Relaxed structures from a DFT study of a free-standing (001) film of 6 cation layers cut from polar orthorhombic (Pca21) Hf0.5Zr0.5O2; polar axis c, Hf and Zr in alternate planes, 1×2 cell, with 1 × (O²⁻ added on the positive face and O²⁻ taken off on the negative face) per 53 Å² cell

They can include metastable forms, forms that only their symmetry keeps from distorting, and reference structures, such as a clean host or a free molecule. Many lattices were held, and may come from another functional. Learned potentials proposed many of the starting structures, and made any amorphous part.

A film (12 Hf, 48 O and 12 Zr atoms), relaxed in r2SCAN+rVV10:
72
Lattice="5.0381 0 0 -0.0032 10.4978 0 0 0 29.2" pbc="T T F"
O 2.393 6.127 7.003
O 2.053 9.217 6.988
O 0.204 3.76 7.516
O 4.641 0.832 7.656
Zr 3.095 7.718 7.89
O 4.949 7.024 8.158
Hf 1.085 5.388 8.268
Hf 1.234 10.381 8.318
Zr 3.962 2.57 8.352
O 2.281 1.383 9.219
O 2.647 4.051 9.28
O 2.255 6.673 9.547
O 2.645 9.215 9.475
O 0.256 9.787 10.011
O 4.658 2.035 10.157
O 0.297 4.714 10.184
Hf 3.597 0.171 10.694
Zr 1.414 2.945 10.695
Hf 3.611 5.563 10.811
Zr 1.278 8.096 10.876
O 4.435 7.405 10.966
O 2.32 1.428 11.881
O 2.753 4.039 11.938
O 2.66 9.35 11.99
O 2.155 6.589 12.057
O 4.678 0.646 12.512
O 0.465 3.293 12.598
O 4.541 5.775 12.844
O 0.504 8.596 12.906
Zr 3.754 2.468 13.203
Zr 3.748 7.69 13.203
Hf 1.334 5.086 13.323
Hf 1.363 10.407 13.333
O 2.418 1.273 14.487
O 2.792 3.889 14.538
O 2.342 6.513 14.521
O 2.825 9.171 14.504
O 4.778 1.903 14.987
O 4.676 7.228 15.149
O 0.431 4.594 15.168
O 0.512 9.917 15.296
Zr 1.402 8.026 15.733
Hf 3.752 0.207 15.787
Zr 1.402 2.804 15.757
Hf 3.713 5.465 15.8
O 2.391 1.401 17.036
O 2.344 6.662 17.001
O 2.805 9.256 17.016
O 2.737 4.049 17.208
O 0.337 3.24 17.462
O 4.728 6.033 17.562
O 4.667 0.747 17.685
O 0.389 8.619 17.82
Hf 1.413 10.367 18.116
Hf 1.246 4.999 18.333
Zr 3.656 7.71 18.318
Zr 3.77 2.528 18.477
O 2.292 6.462 19.442
O 4.715 4.216 19.537
O 1.72 1.244 19.587
O 2.597 9.187 19.61
O 2.199 3.956 20.038
O 4.647 7.081 20.308
O 4.226 1.667 20.413
Hf 3.53 5.38 20.92
Zr 1.432 7.795 20.917
Hf 2.625 0.451 21.132
Zr 0.652 2.982 21.114
O 1.458 9.507 21.898
O 2.301 6.487 22.046
O 4.648 4.282 22.134
O 1.845 1.845 22.212

A film (12 Hf, 48 O and 12 Zr atoms), relaxed in r2SCAN+rVV10:
72
Lattice="5.0381 0 0 -0.0032 10.4978 0 0 0 29.6" pbc="T T F"
O 3.509 9.239 6.983
O 3.571 1.639 7.242
O 0.5 6.609 7.27
O 0.763 3.794 7.725
Hf 2.623 0.073 8.08
Zr 4.554 8.047 8.139
Zr 4.29 2.856 8.564
Hf 1.384 5.491 8.623
O 1.066 9.348 8.57
O 2.997 6.796 9.123
O 2.959 4.211 9.513
O 3.521 9.51 9.62
O 2.812 1.476 9.712
O 0.406 7.048 9.918
O 0.241 1.818 10.044
O 0.451 4.531 10.175
Zr 1.909 8.435 10.493
Hf 3.94 5.71 10.833
Zr 1.75 2.955 10.89
Hf 4.106 0.463 11.131
O 0.771 9.823 11.321
O 2.681 7.022 11.759
O 2.657 1.627 12.222
O 2.882 4.344 12.204
O 3.1 9.438 12.213
O 0.478 3.389 12.503
O 5.007 6.274 12.529
O 4.909 0.973 12.994
Hf 1.611 10.457 13.318
Hf 1.324 5.069 13.451
Zr 3.835 7.787 13.465
Zr 3.918 2.658 13.732
O 0.509 8.857 13.875
O 2.405 6.578 14.388
O 4.982 4.269 14.734
O 2.242 1.321 14.759
O 2.816 9.279 14.83
O 2.476 3.979 15.022
O 4.785 6.877 15.201
O 4.611 1.755 15.497
Zr 1.311 8.086 15.766
Hf 3.697 5.448 16.102
Zr 1.112 2.917 16.195
Hf 3.396 0.277 16.258
O 0.019 9.541 16.566
O 2.236 6.648 16.939
O 4.664 3.949 17.197
O 1.863 1.294 17.34
O 2.381 9.175 17.447
O 4.595 6.358 17.794
O 2.014 3.8 17.918
O 4.196 0.938 18.159
Hf 0.784 10.161 18.43
Zr 3.209 7.608 18.658
Hf 0.51 4.902 18.87
Zr 2.888 2.244 19.078
O 4.852 8.682 19.29
O 1.923 6.303 19.583
O 4.141 3.726 19.797
O 1.287 1.074 19.924
O 2.275 9.005 20.105
O 4.426 6.324 20.438
O 1.57 3.808 20.554
O 3.662 1.364 20.941
Zr 0.866 7.705 21.046
Hf 2.974 5.166 21.269
Hf 2.069 0.151 21.547
Zr 0.064 2.704 21.557
O 1.929 6.505 22.222
O 0.722 9.301 22.177
O 4.059 4.052 22.493
O 1.259 1.565 22.617

A film (12 Hf, 48 O and 12 Zr atoms), relaxed in r2SCAN+rVV10:
72
Lattice="5.0381 0 0 -0.0032 10.4978 0 0 0 29.1" pbc="T T F"
O 2.378 6.115 7.034
O 2.043 9.205 7.017
O 0.183 3.751 7.547
O 4.629 0.817 7.683
Zr 3.081 7.706 7.921
O 4.939 7.02 8.189
Hf 1.068 5.376 8.298
Hf 1.219 10.363 8.348
Zr 3.948 2.553 8.381
O 2.267 1.367 9.242
O 2.629 4.036 9.302
O 2.63 9.198 9.504
O 2.241 6.654 9.581
O 0.242 9.77 10.046
O 4.643 2.02 10.186
O 0.279 4.705 10.215
Hf 3.58 0.156 10.723
Zr 1.398 2.934 10.723
Hf 3.59 5.547 10.84
Zr 1.26 8.076 10.906
O 4.42 7.377 11.002
O 2.302 1.416 11.899
O 2.737 4.025 11.955
O 2.65 9.327 12.015
O 2.143 6.572 12.102
O 4.655 0.636 12.547
O 0.445 3.291 12.628
O 4.516 5.766 12.922
O 0.485 8.57 12.914
Zr 3.736 2.46 13.233
Zr 3.734 7.677 13.246
Hf 1.341 10.386 13.345
Hf 1.324 5.075 13.362
O 2.382 1.267 14.503
O 2.756 3.881 14.512
O 2.805 9.159 14.521
O 2.316 6.504 14.588
O 4.731 1.937 15.061
O 0.421 4.586 15.235
O 0.466 9.891 15.238
O 4.656 7.234 15.257
Hf 3.72 0.182 15.782
Zr 1.417 2.798 15.806
Hf 3.704 5.44 15.812
Zr 1.398 8.054 15.787
O 2.778 4.031 17.047
O 2.77 9.272 17.044
O 2.384 1.378 17.057
O 2.333 6.64 17.118
O 4.72 0.687 17.612
O 0.444 3.298 17.647
O 4.656 5.92 17.762
O 0.433 8.543 17.757
Hf 1.365 5.059 18.324
Hf 1.383 10.366 18.273
Zr 3.84 2.417 18.401
Zr 3.731 7.721 18.357
O 2.75 3.853 19.509
O 2.705 9.19 19.502
O 2.338 1.231 19.565
O 2.258 6.506 19.683
O 0.363 4.494 20.134
O 0.275 9.837 20.203
O 4.739 1.919 20.292
O 4.603 7.173 20.451
Hf 3.673 5.301 20.673
Zr 1.354 8.229 20.744
Hf 3.461 0.166 20.938
Zr 1.588 2.802 20.961
O 2.586 4.389 21.982
O 2.534 9.131 22.006
O 2.496 1.483 22.083

A film (12 Hf, 48 O and 12 Zr atoms), relaxed in r2SCAN+rVV10:
72
Lattice="5.0381 0 0 -0.0032 10.4978 0 0 0 29.1" pbc="T T F"
O 2.371 6.121 7.031
O 2.037 9.21 7.023
O 0.185 3.749 7.55
O 4.625 0.819 7.685
Zr 3.076 7.709 7.922
O 4.931 7.015 8.187
Hf 1.066 5.378 8.297
Zr 3.946 2.556 8.385
Hf 1.215 10.371 8.354
O 2.264 1.373 9.248
O 2.629 4.041 9.302
O 2.628 9.206 9.513
O 2.237 6.66 9.576
O 0.239 9.778 10.051
O 4.641 2.021 10.19
O 0.279 4.706 10.219
Hf 3.578 0.16 10.732
Zr 1.397 2.936 10.723
Hf 3.587 5.552 10.836
Zr 1.258 8.083 10.908
O 4.419 7.383 10.995
O 2.302 1.419 11.904
O 2.737 4.026 11.953
O 2.655 9.331 12.032
O 2.138 6.576 12.087
O 4.657 0.643 12.56
O 0.442 3.287 12.632
O 4.508 5.775 12.913
O 0.484 8.579 12.912
Zr 3.73 2.462 13.236
Zr 3.727 7.689 13.241
Hf 1.317 5.08 13.35
Hf 1.337 10.387 13.361
O 2.384 1.269 14.504
O 2.754 3.887 14.507
O 2.31 6.523 14.556
O 2.805 9.166 14.559
O 4.715 1.939 15.098
O 0.416 4.58 15.205
O 4.662 7.254 15.227
O 0.463 9.904 15.258
Hf 3.72 0.18 15.821
Zr 1.408 2.803 15.783
Hf 3.7 5.465 15.777
Zr 1.401 8.056 15.804
O 2.386 1.392 17.035
O 2.779 4.041 17.053
O 2.348 6.64 17.056
O 2.788 9.293 17.123
O 0.453 3.294 17.637
O 4.7 5.936 17.631
O 4.726 0.685 17.714
O 0.484 8.558 17.793
Zr 3.765 2.528 18.291
Zr 3.764 7.694 18.319
Hf 1.308 5.044 18.363
Hf 1.395 10.346 18.374
O 2.416 1.309 19.493
O 2.346 6.465 19.503
O 2.75 3.889 19.568
O 2.849 9.166 19.694
O 4.816 1.98 20.222
O 0.329 4.587 20.23
O 4.714 7.137 20.187
O 0.491 9.837 20.376
Hf 3.753 0.36 20.7
Zr 1.43 7.926 20.708
Hf 3.538 5.429 20.885
Zr 1.67 2.788 20.999
O 2.595 1.223 22.014
O 2.542 6.999 21.967
O 2.637 4.122 22.077

A film (12 Hf, 48 O and 12 Zr atoms), relaxed in r2SCAN+rVV10:
72
Lattice="5.0381 0 0 -0.0032 10.4978 0 0 0 29.1" pbc="T T F"
O 2.379 6.116 7.03
O 2.041 9.204 7.021
O 0.192 3.744 7.549
O 4.631 0.812 7.69
Zr 3.084 7.704 7.918
O 4.938 7.008 8.188
Hf 1.074 5.372 8.296
Zr 3.953 2.552 8.385
Hf 1.224 10.365 8.354
O 2.271 1.369 9.247
O 2.636 4.037 9.301
O 2.638 9.201 9.51
O 2.245 6.656 9.574
O 0.25 9.774 10.052
O 4.647 2.017 10.19
O 0.288 4.7 10.217
Hf 3.588 0.155 10.731
Zr 1.405 2.93 10.724
Hf 3.596 5.547 10.834
Zr 1.267 8.077 10.906
O 4.428 7.378 10.993
O 2.311 1.413 11.904
O 2.746 4.022 11.952
O 2.665 9.325 12.031
O 2.148 6.571 12.086
O 4.667 0.638 12.56
O 0.452 3.282 12.632
O 4.519 5.769 12.911
O 0.494 8.573 12.91
Zr 3.74 2.457 13.236
Zr 3.738 7.683 13.239
Hf 1.327 5.076 13.351
Hf 1.348 10.382 13.361
O 2.394 1.263 14.505
O 2.764 3.881 14.507
O 2.321 6.517 14.556
O 2.815 9.16 14.559
O 4.725 1.934 15.098
O 0.426 4.575 15.205
O 4.673 7.247 15.228
O 0.473 9.898 15.257
Hf 3.73 0.174 15.821
Zr 1.417 2.797 15.784
Hf 3.709 5.459 15.779
Zr 1.411 8.05 15.805
O 2.396 1.386 17.036
O 2.788 4.036 17.055
O 2.357 6.635 17.057
O 2.798 9.287 17.124
O 0.463 3.288 17.639
O 4.709 5.93 17.633
O 4.736 0.68 17.715
O 0.493 8.552 17.795
Zr 3.774 2.522 18.292
Zr 3.773 7.688 18.32
Hf 1.317 5.038 18.365
Hf 1.404 10.34 18.375
O 2.425 1.303 19.494
O 2.356 6.459 19.505
O 2.76 3.883 19.569
O 2.858 9.159 19.696
O 4.826 1.974 20.224
O 0.339 4.581 20.232
O 4.723 7.131 20.189
O 0.5 9.831 20.377
Hf 3.763 0.354 20.702
Zr 1.439 7.919 20.709
Hf 3.547 5.422 20.887
Zr 1.68 2.781 21.001
O 2.605 1.216 22.016
O 2.551 6.992 21.969
O 2.647 4.115 22.079
